Relaxed point defects in Na6Mg3Ge4Se12 (P2)

Each is one defect in a periodic cell, named by the atoms that it adds and removes. Nearby atoms may have rearranged, and its site needn't be the most stable one. Unless it was free, the lattice is the bulk crystal's, which may come from another functional.

One interstitial Se atom (Ge12Mg9Na18Se37, charge +2), loosely relaxed in r2SCAN:
76
Lattice="0 -11.7699 0 -9.0288 0 7.5743 -11.3115 0 -7.6012" pbc="T T T"
Ge -11.292 -0.05 -6.426
Se -10.108 -2.045 -5.946
Se -10.013 -9.938 -5.802
Se -10.18 -5.749 -5.762
Se -13.577 -7.781 -5.677
Na -12.446 -9.755 -3.776
Na -5.656 -9.703 -3.8
Na -15.819 -7.866 -3.815
Na -9.101 -7.872 -3.829
Na -5.657 -5.928 -3.801
Na -12.413 -5.765 -3.762
Na -9.045 -3.769 -3.8
Na -15.819 -3.727 -3.817
Se -5.655 -2.031 -3.798
Na -9.215 -0.147 -3.759
Se -4.797 -0.419 -2.207
Se -8.05 -9.887 -1.902
Se -14.704 -5.738 -1.875
Se -7.91 -5.745 -1.854
Se -14.88 -9.891 -1.783
Se -4.37 -7.984 -1.76
Se -11.201 -7.86 -1.833
Se -18.178 -3.87 -1.801
Se -11.37 -3.872 -1.804
Se -18.046 -11.721 -1.733
Se -11.343 -11.638 -1.736
Se -4.598 -3.952 -1.666
Se -8.171 -2.054 -1.566
Se -14.757 -2.03 -1.625
Ge -3.36 -5.93 -1.164
Ge -16.954 -5.813 -1.237
Ge -10.18 -5.824 -1.2
Ge -6.987 -0.066 -1.208
Ge -13.635 -0.01 -1.165
Mg -17.193 -9.6 -0.257
Mg -13.484 -3.971 -0.059
Mg -17.039 -2.065 -0.123
Mg -10.172 -9.73 -0.016
Na -13.546 -7.842 -0.018
Na -6.795 -7.844 -0.009
Mg -6.858 -3.974 0.036
Mg -0.001 -3.947 0
Mg -10.173 -1.835 -0.011
Mg -3.311 -2.064 0.085
Mg -3.145 -9.598 0.228
Ge -16.979 -5.925 1.136
Ge -6.706 -0.011 1.141
Ge -10.162 -5.824 1.173
Ge -3.383 -5.812 1.208
Ge -13.353 -0.062 1.183
Se -12.174 -2.053 1.545
Se -15.742 -3.943 1.637
Se -5.587 -2.033 1.6
Se -2.296 -11.72 1.7
Se -8.999 -11.637 1.706
Se -15.969 -7.976 1.736
Se -5.459 -9.892 1.761
Se -9.142 -7.86 1.806
Se -12.432 -5.746 1.828
Se -8.974 -3.87 1.777
Se -2.163 -3.867 1.769
Se -12.287 -9.884 1.874
Se -5.633 -5.743 1.851
Se -15.538 -0.412 2.192
Na -7.897 -9.753 3.748
Na -7.927 -5.763 3.733
Na -11.125 -0.149 3.731
Na -11.239 -7.874 3.802
Na -11.301 -3.769 3.774
Na -4.512 -0.14 3.785
Se -6.751 -7.782 5.641
Se -10.159 -5.752 5.731
Se -10.325 -9.941 5.772
Se -10.234 -2.048 5.916
Ge -9.049 -0.053 6.395
Na -9.024 -7.818 7.569

One interstitial Se atom (Ge12Mg9Na18Se37, charge +4), loosely relaxed in r2SCAN:
76
Lattice="0 -11.7699 0 -9.0288 0 7.5743 -11.3115 0 -7.6012" pbc="T T T"
Ge -11.211 -0.066 -6.561
Se -10.087 -2.066 -6.104
Se -10.049 -9.926 -5.88
Se -10.177 -5.752 -5.825
Na -12.41 -9.778 -3.893
Na -12.412 -5.775 -3.907
Na -15.518 -0.073 -3.896
Na -5.686 -9.781 -3.777
Na -15.751 -7.856 -3.782
Na -9.05 -7.894 -3.847
Na -5.68 -5.78 -3.772
Na -15.536 -3.827 -3.794
Na -9.043 -3.744 -3.832
Na -9.038 -0.153 -3.835
Se -11.258 -7.785 -1.962
Se -14.834 -9.922 -1.853
Se -14.622 -5.789 -1.871
Se -7.933 -5.787 -1.863
Se -8.033 -9.95 -1.754
Se -17.922 -7.954 -1.809
Se -4.444 -7.868 -1.841
Se -18.087 -3.911 -1.811
Se -11.394 -3.866 -1.821
Se -11.251 -11.704 -1.747
Se -4.617 -3.836 -1.695
Se -14.734 -2.029 -1.7
Se -7.995 -2.086 -1.531
Se -4.546 -0.019 -1.539
Ge -16.867 -5.915 -1.262
Ge -10.188 -5.805 -1.229
Ge -3.407 -5.848 -1.212
Ge -13.563 -0.03 -1.22
Ge -6.868 -0.093 -1.081
Mg -10.401 -9.597 -0.254
Mg -3.188 -2.055 -0.218
Mg -6.832 -4.101 -0.053
Mg -10.333 -2.022 -0.137
Mg -3.381 -9.75 -0.032
Na -13.547 -7.858 -0.041
Na -6.777 -7.837 0.013
Mg -13.564 -3.942 -0.04
Mg -16.804 -2.007 0.039
Mg -16.716 -9.574 0.164
Ge -16.95 -5.777 1.125
Ge -3.393 -5.838 1.149
Ge -13.556 -0.034 1.131
Ge -10.254 -5.933 1.155
Ge -6.756 -11.676 1.293
Se -2.24 -0.034 1.483
Se -2.206 -3.816 1.633
Se -12.395 -2.038 1.616
Se -15.87 -11.685 1.65
Se -9.203 -7.962 1.733
Se -15.73 -3.851 1.725
Se -9.021 -3.93 1.678
Se -12.265 -9.94 1.778
Se -2.361 -7.862 1.79
Se -12.488 -5.78 1.793
Se -5.509 -9.841 1.911
Se -15.855 -7.754 1.852
Se -5.635 -5.675 1.859
Se -5.879 -2.031 2.121
Se -8.976 -0.268 2.241
Na -11.378 -7.865 3.715
Na -11.535 -3.816 3.718
Se -7.839 -2.039 3.698
Na -7.925 -9.59 3.789
Na -7.917 -5.96 3.758
Na -11.6 -0.111 3.847
Se -6.889 -0.301 5.282
Se -10.304 -9.865 5.625
Se -10.087 -2.073 5.623
Se -10.191 -5.688 5.665
Ge -9.113 -11.755 6.243
Na -9.047 -7.84 7.515
Mg -9.008 -4.023 7.54

One interstitial Se atom (Ge12Mg9Na18Se37, charge -2), loosely relaxed in r2SCAN:
76
Lattice="0 -11.7699 0 -9.0288 0 7.5743 -11.3115 0 -7.6012" pbc="T T T"
Ge -11.325 -0.084 -6.626
Se -10.136 -2.059 -5.942
Se -10.217 -5.779 -5.767
Se -10.165 -9.943 -5.742
Se -13.603 -3.967 -5.666
Na -12.457 -9.851 -3.869
Na -9.106 -7.907 -3.888
Na -9.081 -0.17 -3.88
Na -12.507 -5.877 -3.8
Na -9.084 -3.772 -3.843
Se -7.96 -9.891 -2.021
Se -14.671 -9.841 -1.864
Se -11.265 -7.871 -1.924
Se -7.95 -5.79 -1.918
Se -11.297 -0.019 -1.853
Se -4.475 -11.763 -1.77
Se -17.974 -7.872 -1.827
Se -4.406 -7.926 -1.818
Se -14.719 -5.737 -1.828
Se -4.677 -3.972 -1.805
Se -11.382 -3.892 -1.81
Se -7.95 -2.052 -1.764
Se -14.737 -2.052 -1.667
Se -17.774 -11.469 -1.35
Ge -6.774 -0.035 -1.289
Ge -10.199 -5.863 -1.244
Ge -3.42 -5.86 -1.195
Ge -17.007 -5.812 -1.225
Ge -13.577 -0.03 -1.221
Mg -10.188 -9.773 -0.295
Mg -3.329 -9.892 -0.058
Mg -6.792 -4.001 -0.105
Mg -10.186 -1.933 -0.123
Na -0.024 -7.957 -0.017
Na -6.79 -7.905 -0.047
Na -13.549 -7.822 0.009
Mg -13.572 -3.931 -0.012
Mg -16.959 -1.824 0.002
Mg -0.091 -3.928 0.068
Mg -16.913 -9.72 0.227
Mg -3.541 -1.828 0.258
Ge -10.187 -5.889 1.124
Ge -16.977 -5.802 1.141
Ge -6.891 -0.029 1.074
Ge -3.433 -5.881 1.191
Ge -13.498 -0.042 1.155
Se -9.229 -11.579 1.307
Se -8.964 -3.931 1.612
Se -12.349 -2.066 1.619
Se -5.761 -2.067 1.61
Se -2.306 -11.694 1.75
Se -15.779 -3.85 1.733
Se -15.751 -11.727 1.835
Se -5.621 -9.972 1.83
Se -12.291 -9.894 1.771
Se -9.171 -7.911 1.754
Se -2.437 -7.935 1.811
Se -15.899 -7.806 1.845
Se -5.713 -5.79 1.796
Se -12.418 -5.715 1.819
Na -14.66 -5.807 3.748
Na -11.119 -0.181 3.698
Na -7.891 -10.078 3.848
Na -14.589 -9.779 3.756
Na -4.574 -7.94 3.784
Na -7.924 -5.874 3.775
Na -4.606 -3.77 3.798
Na -11.218 -7.99 3.851
Na -10.824 -3.534 3.87
Na -4.773 -0.164 3.934
Se -8.398 -1.309 4.073
Se -10.227 -10.017 5.738
Se -10.171 -5.829 5.763
Se -6.88 -3.853 5.773
Ge -8.953 -0.312 6.109
Se -10.613 -2.206 6.36

One interstitial Se atom (Ge12Mg9Na18Se37, charge -4), relaxed in r2SCAN:
76
Lattice="0 -11.7699 0 -9.0288 0 7.5743 -11.3115 0 -7.6012" pbc="T T T"
Ge -11.279 -11.753 -6.403
Se -10.129 -2.023 -5.971
Se -10.176 -5.693 -5.79
Se -10.293 -9.768 -5.702
Se -13.52 -0.036 -5.676
Na -8.712 -0.216 -3.895
Na -15.82 -7.89 -3.815
Na -12.407 -5.921 -3.824
Na -15.82 -3.75 -3.817
Na -12.413 -9.87 -3.72
Na -8.937 -8.074 -3.702
Na -9.032 -3.77 -3.745
Se -14.728 -9.928 -1.989
Se -18.055 -7.789 -1.924
Se -14.699 -5.765 -1.863
Se -11.447 -4.072 -1.925
Se -7.911 -10.014 -1.849
Se -11.173 -7.974 -1.808
Se -4.386 -7.832 -1.793
Se -7.902 -5.907 -1.836
Se -18.157 -3.858 -1.812
Se -4.587 -3.826 -1.762
Se -11.301 -11.748 -1.741
Se -14.757 -2.063 -1.683
Se -8.233 -2.278 -1.474
Ge -6.49 -0.275 -1.549
Se -4.038 -11.363 -1.246
Ge -10.183 -5.911 -1.206
Ge -16.954 -5.799 -1.206
Ge -3.408 -5.795 -1.193
Ge -13.591 -0.061 -0.942
Mg -16.956 -9.72 -0.489
Mg -16.965 -1.79 -0.096
Mg -10.168 -9.952 -0.016
Na -13.557 -7.997 -0.014
Na -6.776 -7.994 -0.017
Mg -13.496 -3.941 -0.029
Mg -6.847 -3.94 -0.001
Mg 0 -3.884 -0.001
Mg -10.177 -1.757 -0.013
Mg -3.381 -1.786 0.064
Mg -3.378 -9.721 0.463
Ge -6.752 -0.061 0.913
Se -16.308 -11.372 1.213
Ge -10.16 -5.913 1.182
Ge -16.928 -5.799 1.166
Ge -3.383 -5.799 1.179
Se -12.118 -2.286 1.449
Ge -13.855 -0.274 1.521
Se -9.042 -11.745 1.709
Se -15.752 -3.831 1.737
Se -5.589 -2.064 1.654
Se -12.418 -10.018 1.82
Se -9.166 -7.976 1.776
Se -15.951 -7.839 1.761
Se -12.44 -5.914 1.81
Se -5.636 -5.774 1.84
Se -2.179 -3.86 1.786
Se -2.278 -7.79 1.891
Se -8.891 -4.076 1.897
Se -5.614 -9.93 1.96
Na -7.932 -9.871 3.692
Na -11.402 -8.075 3.673
Na -11.304 -3.772 3.717
Na -14.674 -9.841 3.776
Na -7.931 -5.922 3.797
Na -14.681 -5.759 3.775
Se -14.681 -1.022 3.774
Na -4.522 -0.205 3.79
Na -11.632 -0.221 3.869
Se -10.056 -9.764 5.682
Se -6.829 -0.03 5.65
Se -10.16 -5.691 5.764
Se -10.216 -2.021 5.944
Ge -9.068 -11.75 6.377
Na -9.026 -7.786 7.572

One interstitial Se atom (Ge12Mg9Na18Se37, charge +3, atomic moments summing to 0.7 μB), loosely relaxed in r2SCAN:
76
Lattice="0 -11.7699 0 -9.0288 0 7.5743 -11.3115 0 -7.6012" pbc="T T T"
Mg -11.311 -3.951 -7.599
Ge -11.298 -0.045 -6.426
Se -10.12 -2.043 -5.946
Se -10.015 -9.939 -5.796
Se -10.2 -5.768 -5.767
Se -13.588 -7.772 -5.685
Na -12.455 -9.765 -3.773
Na -5.655 -9.654 -3.801
Na -15.818 -7.858 -3.816
Na -9.114 -7.862 -3.846
Na -5.664 -5.952 -3.798
Na -12.423 -5.77 -3.761
Na -9.133 -3.805 -3.834
Na -9.288 -0.134 -3.743
Se -4.731 -0.379 -2.243
Se -8.051 -9.876 -1.927
Se -14.702 -5.735 -1.861
Se -7.916 -5.716 -1.854
Se -14.865 -9.893 -1.779
Se -4.37 -7.978 -1.76
Se -11.202 -7.862 -1.827
Se -18.183 -3.871 -1.805
Se -11.371 -3.853 -1.756
Se -18.041 -11.713 -1.734
Se -4.57 -3.94 -1.704
Se -8.064 -2.066 -1.691
Se -11.352 -11.703 -1.635
Se -14.773 -2.04 -1.588
Ge -6.941 -0.025 -1.252
Ge -3.347 -5.929 -1.179
Ge -16.956 -5.804 -1.226
Ge -10.179 -5.83 -1.196
Ge -13.667 -0.021 -1.13
Mg -17.197 -9.592 -0.255
Mg -17.077 -2.057 -0.133
Mg -10.168 -9.737 -0.017
Na -13.561 -7.831 -0.01
Na -6.789 -7.84 -0.013
Mg -13.532 -3.985 -0.049
Mg -6.81 -3.99 0.026
Mg -10.171 -1.965 -0.019
Mg -3.269 -2.054 0.103
Mg -3.142 -9.591 0.224
Ge -16.995 -5.926 1.149
Ge -6.674 -0.024 1.106
Ge -10.169 -5.83 1.174
Ge -3.383 -5.801 1.195
Ge -13.395 -0.019 1.227
Se -8.992 -11.707 1.602
Se -5.569 -2.044 1.565
Se -2.301 -11.711 1.701
Se -15.973 -7.971 1.736
Se -15.774 -3.935 1.676
Se -8.974 -3.852 1.725
Se -12.267 -2.056 1.662
Se -5.477 -9.896 1.756
Se -9.146 -7.861 1.805
Se -12.432 -5.713 1.833
Se -5.636 -5.742 1.833
Se -2.157 -3.867 1.776
Se -12.28 -9.87 1.897
Se -15.603 -0.374 2.224
Na -7.888 -9.763 3.743
Na -7.919 -5.768 3.729
Na -11.05 -0.132 3.717
Na -11.227 -7.862 3.824
Na -11.208 -3.804 3.806
Na -4.512 -3.73 3.786
Se -14.678 -2.015 3.774
Na -4.513 -0.144 3.786
Se -6.74 -7.773 5.645
Se -10.14 -5.767 5.739
Se -10.319 -9.938 5.769
Se -10.221 -2.044 5.92
Ge -9.042 -0.046 6.397
Na -9.022 -7.832 7.569

One interstitial Se atom (Ge12Mg9Na18Se37, charge +1, atomic moments summing to 0.6 μB), loosely relaxed in r2SCAN:
76
Lattice="0 -11.7699 0 -9.0288 0 7.5743 -11.3115 0 -7.6012" pbc="T T T"
Ge -11.303 -0.037 -6.462
Se -10.131 -2.044 -6.008
Se -10.077 -9.892 -5.813
Se -10.187 -5.752 -5.755
Se -6.924 -1.436 -3.991
Na -12.449 -9.757 -3.804
Na -5.597 -9.767 -3.758
Na -15.809 -7.913 -3.812
Na -9.019 -7.904 -3.797
Na -12.416 -5.831 -3.793
Na -5.631 -5.783 -3.778
Na -15.792 -3.788 -3.82
Na -9.099 -3.7 -3.798
Na -15.808 -0.166 -3.817
Na -9.346 -0.051 -3.811
Se -7.996 -9.983 -1.872
Se -18.007 -7.835 -1.904
Se -14.799 -9.932 -1.821
Se -11.152 -7.907 -1.837
Se -4.379 -7.889 -1.817
Se -14.673 -5.771 -1.847
Se -7.887 -5.744 -1.848
Se -18.138 -3.893 -1.807
Se -11.337 -3.889 -1.76
Se -18.015 -11.711 -1.745
Se -11.246 -11.748 -1.718
Se -4.402 -11.706 -1.672
Se -4.551 -3.888 -1.72
Se -14.712 -2.076 -1.669
Se -7.864 -2.166 -1.449
Ge -10.143 -5.863 -1.198
Ge -3.367 -5.857 -1.17
Ge -16.936 -5.841 -1.216
Ge -13.556 -0.068 -1.225
Ge -6.713 -0.065 -1.177
Mg -17.023 -2.011 -0.159
Mg -17.113 -9.668 -0.147
Mg -10.112 -9.827 -0.006
Mg -3.371 -9.82 0.037
Na -13.526 -7.869 -0.021
Na -6.762 -7.886 -0.023
Na -0.027 -7.843 -0.01
Mg -13.505 -3.98 -0.044
Mg -0.011 -3.941 -0.004
Mg -10.178 -1.989 0.046
Mg -3.356 -1.936 0.016
Mg -6.68 -4.025 0.11
Ge -13.376 -0.053 1.13
Ge -16.978 -5.9 1.159
Ge -10.151 -5.855 1.171
Ge -3.35 -5.865 1.197
Ge -6.745 -0.062 1.197
Se -15.718 -11.765 1.651
Se -9.059 -11.76 1.696
Se -2.268 -11.73 1.736
Se -15.759 -3.921 1.667
Se -12.359 -2.09 1.669
Se -5.55 -2.047 1.687
Se -12.262 -9.903 1.829
Se -15.933 -7.932 1.763
Se -9.128 -7.884 1.811
Se -2.342 -7.902 1.839
Se -12.418 -5.752 1.819
Se -8.963 -3.893 1.759
Se -2.177 -3.889 1.769
Se -5.55 -9.919 1.856
Se -5.613 -5.801 1.858
Na -7.912 -9.796 3.75
Na -11.25 -7.869 3.807
Na -7.904 -5.809 3.757
Na -11.267 -3.788 3.813
Na -11.268 -0.164 3.794
Se -10.235 -9.913 5.707
Se -10.136 -5.753 5.749
Se -10.184 -2.053 5.903
Ge -9.024 -0.043 6.358

One interstitial Se atom (Ge12Mg9Na18Se37, charge -1, atomic moments summing to 0.6 μB), relaxed in r2SCAN:
76
Lattice="0 -11.7699 0 -9.0288 0 7.5743 -11.3115 0 -7.6012" pbc="T T T"
Mg -11.343 -3.956 -7.508
Ge -11.328 -0.063 -6.614
Se -10.146 -2.043 -5.934
Se -10.148 -9.936 -5.751
Se -10.197 -5.785 -5.749
Na -12.463 -9.87 -3.863
Na -9.076 -7.927 -3.863
Na -9.114 -0.165 -3.86
Na -12.491 -5.872 -3.809
Na -9.078 -3.772 -3.849
Se -7.995 -9.921 -1.964
Se -11.249 -7.878 -1.909
Se -7.937 -5.788 -1.898
Se -11.288 -11.763 -1.794
Se -4.454 -11.75 -1.784
Se -14.735 -9.889 -1.849
Se -17.975 -7.878 -1.831
Se -4.421 -7.902 -1.823
Se -14.717 -5.74 -1.839
Se -18.172 -3.864 -1.77
Se -11.381 -3.899 -1.803
Se -4.605 -3.927 -1.754
Se -7.924 -2.081 -1.768
Se -14.733 -2.068 -1.657
Se -17.826 -11.611 -1.435
Ge -6.759 -0.06 -1.321
Ge -10.189 -5.868 -1.237
Ge -3.394 -5.869 -1.175
Ge -16.988 -5.833 -1.214
Ge -13.581 -0.051 -1.206
Mg -10.251 -9.746 -0.192
Mg -6.776 -3.995 -0.074
Mg -10.191 -2.002 -0.145
Mg -3.346 -9.871 -0.03
Na -6.793 -7.896 -0.049
Na -0.021 -7.925 0.011
Na -13.574 -7.837 -0.01
Mg -13.57 -3.938 -0.003
Mg -16.951 -1.889 0.045
Mg -16.94 -9.793 0.18
Mg -3.462 -1.917 0.161
Ge -6.791 -0.047 1.035
Ge -10.182 -5.9 1.131
Ge -3.419 -5.885 1.203
Ge -16.964 -5.833 1.155
Ge -13.521 -0.05 1.163
Se -9.151 -11.705 1.305
Se -8.971 -3.942 1.646
Se -12.351 -2.062 1.623
Se -5.689 -2.067 1.608
Se -2.313 -11.723 1.716
Se -15.767 -3.876 1.743
Se -15.78 -11.744 1.827
Se -5.619 -9.951 1.815
Se -12.307 -9.899 1.787
Se -9.169 -7.939 1.754
Se -2.417 -7.93 1.833
Se -15.903 -7.845 1.825
Se -5.696 -5.785 1.814
Se -12.416 -5.735 1.827
Se -2.26 -3.95 1.887
Na -7.886 -9.873 3.835
Na -14.637 -9.759 3.766
Na -11.262 -7.939 3.818
Na -4.537 -7.932 3.805
Na -14.659 -5.782 3.777
Na -7.921 -5.835 3.789
Na -4.575 -3.763 3.796
Na -11.026 -3.62 3.835
Se -8.6 -1.011 3.821
Na -11.328 -0.135 3.775
Na -4.707 -0.164 3.867
Se -10.259 -9.931 5.757
Se -10.156 -5.825 5.767
Ge -8.987 -0.181 6.117
Se -10.427 -2.21 6.26

One interstitial Se atom (Ge12Mg9Na18Se37, charge -3, atomic moments summing to 0.7 μB), relaxed in r2SCAN:
76
Lattice="0 -11.7699 0 -9.0288 0 7.5743 -11.3115 0 -7.6012" pbc="T T T"
Ge -11.307 -0.063 -6.68
Se -10.142 -2.061 -5.967
Se -10.198 -5.771 -5.767
Se -13.498 -4.018 -5.762
Se -10.161 -9.939 -5.682
Na -12.498 -9.883 -3.902
Na -9.066 -7.902 -3.818
Na -12.488 -5.867 -3.819
Na -9.065 -3.751 -3.813
Na -9.043 -0.197 -3.823
Na -5.633 -9.902 -3.73
Se -7.946 -9.931 -1.971
Se -14.676 -9.819 -1.865
Se -11.29 -7.801 -1.933
Se -7.933 -5.775 -1.866
Se -11.365 -0.02 -1.942
Se -4.414 -7.956 -1.828
Se -17.966 -7.848 -1.806
Se -14.707 -5.718 -1.837
Se -4.633 -4.006 -1.848
Se -11.394 -3.865 -1.807
Se -18.151 -3.844 -1.798
Se -4.532 -11.766 -1.695
Se -7.986 -2.061 -1.666
Se -14.762 -2.044 -1.669
Se -17.686 -11.415 -1.318
Ge -3.41 -5.91 -1.201
Ge -16.981 -5.809 -1.212
Ge -10.191 -5.811 -1.21
Ge -13.606 -0.016 -1.218
Ge -6.826 -0.064 -0.929
Mg -10.172 -9.727 -0.481
Mg -10.211 -1.837 -0.105
Mg -3.404 -9.952 -0.013
Na -6.793 -7.976 -0.016
Na -0.02 -7.971 0
Na -13.571 -7.817 -0.012
Mg -13.58 -3.91 -0.025
Mg -6.766 -3.946 -0.023
Mg -0.054 -3.942 0.001
Mg -16.955 -1.831 0.025
Mg -3.43 -1.849 -0.001
Mg -16.934 -9.716 0.349
Se -9.512 -11.415 1.224
Ge -3.409 -5.916 1.178
Ge -16.965 -5.811 1.158
Ge -10.172 -5.827 1.161
Ge -13.545 -0.016 1.17
Se -5.459 -2.217 1.504
Ge -7.094 -0.213 1.543
Se -12.396 -2.05 1.606
Se -2.288 -11.76 1.684
Se -9.006 -3.857 1.732
Se -2.413 -7.97 1.793
Se -9.183 -7.863 1.756
Se -5.686 -5.885 1.803
Se -12.441 -5.723 1.799
Se -15.767 -3.863 1.752
Se -15.803 -0.023 1.845
Se -5.673 -10.003 1.874
Se -12.51 -9.822 1.865
Se -15.872 -7.799 1.876
Na -4.607 -8.029 3.727
Na -4.558 -3.778 3.73
Na -11.027 -0.187 3.658
Na -7.914 -9.8 3.803
Na -11.233 -8.013 3.822
Na -14.665 -5.856 3.764
Na -7.925 -5.769 3.77
Na -11.255 -3.754 3.824
Se -7.996 -1.091 3.788
Na -4.82 -0.22 3.882
Se -10.191 -9.992 5.7
Se -10.161 -5.874 5.749
Ge -8.799 -0.212 6.026
Se -10.416 -2.209 6.088

One interstitial Se atom (Ge12Mg9Na18Se37, charge -5, atomic moments summing to 0.7 μB), loosely relaxed in r2SCAN:
76
Lattice="0 -11.7699 0 -9.0288 0 7.5743 -11.3115 0 -7.6012" pbc="T T T"
Ge -11.277 -11.739 -6.4
Se -10.139 -2.023 -5.98
Se -10.18 -5.702 -5.788
Se -10.332 -9.752 -5.67
Se -13.511 -0.066 -5.652
Na -8.731 -0.216 -3.854
Na -5.653 -9.883 -3.8
Na -15.817 -7.852 -3.815
Na -12.412 -5.96 -3.842
Na -5.65 -5.76 -3.795
Na -15.816 -3.732 -3.819
Na -12.417 -9.866 -3.71
Na -8.933 -8.09 -3.682
Na -9.063 -3.768 -3.741
Se -14.746 -9.855 -2.045
Se -11.493 -4.098 -1.969
Se -18.056 -7.8 -1.908
Se -14.695 -5.761 -1.868
Se -11.236 -11.72 -1.792
Se -7.885 -10.011 -1.844
Se -11.185 -7.963 -1.799
Se -4.397 -7.817 -1.828
Se -7.908 -5.916 -1.837
Se -18.165 -3.885 -1.803
Se -4.574 -3.821 -1.761
Se -14.779 -2.06 -1.682
Se -8.262 -2.317 -1.46
Ge -6.45 -0.319 -1.548
Se -3.973 -11.342 -1.253
Ge -10.192 -5.894 -1.212
Ge -16.944 -5.814 -1.194
Ge -3.413 -5.801 -1.2
Ge -13.57 -0.022 -0.958
Mg -16.907 -9.76 -0.559
Mg -16.958 -1.773 -0.092
Mg -10.164 -9.953 -0.023
Na -13.579 -8.005 -0.015
Na -6.763 -8.002 -0.016
Na -20.331 -7.798 -0.027
Mg -13.495 -3.913 -0.047
Mg -6.85 -3.914 0.022
Mg -10.17 -1.674 -0.015
Mg -3.388 -1.774 0.059
Mg -3.432 -9.769 0.549
Ge -6.766 -0.022 0.929
Se -16.361 -11.351 1.228
Ge -10.16 -5.896 1.181
Ge -16.926 -5.802 1.179
Ge -3.394 -5.816 1.17
Se -12.081 -2.317 1.427
Ge -13.886 -0.314 1.519
Se -15.77 -3.824 1.748
Se -5.564 -2.062 1.659
Se -9.103 -11.712 1.755
Se -12.452 -10.01 1.815
Se -9.164 -7.962 1.767
Se -15.942 -7.824 1.796
Se -12.444 -5.922 1.805
Se -5.644 -5.766 1.844
Se -2.169 -3.887 1.773
Se -2.272 -7.804 1.874
Se -8.858 -4.101 1.941
Se -5.6 -9.852 2.023
Na -7.924 -9.869 3.68
Na -11.406 -8.092 3.655
Na -11.309 -3.778 3.716
Na -7.927 -5.961 3.81
Se -14.67 -1.092 3.769
Na -11.599 -0.213 3.827
Na -4.523 -0.18 3.792
Se -9.998 -9.747 5.639
Se -6.831 -0.053 5.636
Se -10.16 -5.705 5.764
Se -10.204 -2.025 5.943
Ge -9.069 -11.74 6.372
Mg -9.029 -3.892 7.572

Na in place of one Ge atom (Ge11Mg9Na19Se36, charge +1), loosely relaxed in r2SCAN:
75
Lattice="0 -11.7699 0 -9.0288 0 7.5743 -11.3115 0 -7.6012" pbc="T T T"
Mg -11.147 -3.885 -7.416
Se -11.467 -10.916 -6.145
Se -9.933 -2.235 -5.864
Se -10.129 -5.984 -5.783
Na -12.16 -1.888 -4.073
Na -12.382 -5.794 -3.853
Na -8.852 -3.855 -3.903
Na -8.982 -0.336 -3.941
Na -8.905 -7.8 -3.775
Na -12.537 -9.574 -3.743
Se -14.699 -9.878 -1.954
Se -8.038 -9.946 -1.971
Se -11.26 -11.731 -1.865
Se -17.94 -7.894 -1.864
Se -11.11 -7.866 -1.873
Se -4.384 -7.772 -1.862
Se -14.651 -5.756 -1.916
Se -7.846 -5.725 -1.865
Se -4.475 -11.668 -1.776
Se -18.092 -3.876 -1.782
Se -11.328 -3.854 -1.783
Se -4.54 -3.788 -1.766
Se -7.928 -2.053 -1.682
Se -14.716 -2.016 -1.744
Se -18.084 -11.612 -1.442
Ge -6.777 -0.034 -1.258
Ge -16.911 -5.849 -1.247
Ge -10.105 -5.823 -1.223
Ge -3.342 -5.743 -1.184
Ge -13.537 -0.032 -1.226
Mg -16.629 -9.725 -0.205
Mg -3.487 -9.683 -0.067
Na -6.798 -7.827 -0.068
Mg -13.524 -3.96 -0.072
Mg -10.107 -9.792 -0.048
Na -13.476 -7.802 -0.024
Mg -6.729 -3.887 -0.016
Mg -10.126 -1.933 -0.021
Mg -3.385 -1.87 -0.032
Mg -16.965 -2.024 0.123
Ge -13.51 -11.763 1.144
Ge -6.783 -11.757 1.109
Ge -16.898 -5.909 1.119
Ge -10.112 -5.817 1.152
Ge -3.4 -5.782 1.187
Se -15.827 -11.687 1.641
Se -12.377 -2.014 1.605
Se -5.551 -1.945 1.645
Se -9.084 -11.713 1.651
Se -2.465 -11.494 1.671
Se -15.928 -7.989 1.734
Se -15.619 -3.997 1.699
Se -8.937 -3.839 1.722
Se -12.263 -9.882 1.787
Se -5.645 -9.833 1.821
Se -9.107 -7.854 1.797
Se -2.368 -7.81 1.786
Se -12.363 -5.689 1.799
Se -5.666 -5.707 1.797
Se -2.201 -3.814 1.766
Na -4.544 -7.832 3.723
Na -14.621 -9.753 3.758
Na -7.953 -9.793 3.811
Na -11.258 -7.801 3.762
Na -14.58 -5.775 3.775
Na -7.888 -5.781 3.786
Na -4.584 -3.753 3.771
Na -11.219 -3.654 3.806
Na -11.227 -0.131 3.795
Na -4.704 -0.073 3.868
Se -10.303 -9.885 5.723
Se -10.115 -5.59 5.754
Se -10.088 -1.884 6.207
Ge -9.052 -11.611 6.723
Na -9.092 -7.819 7.448
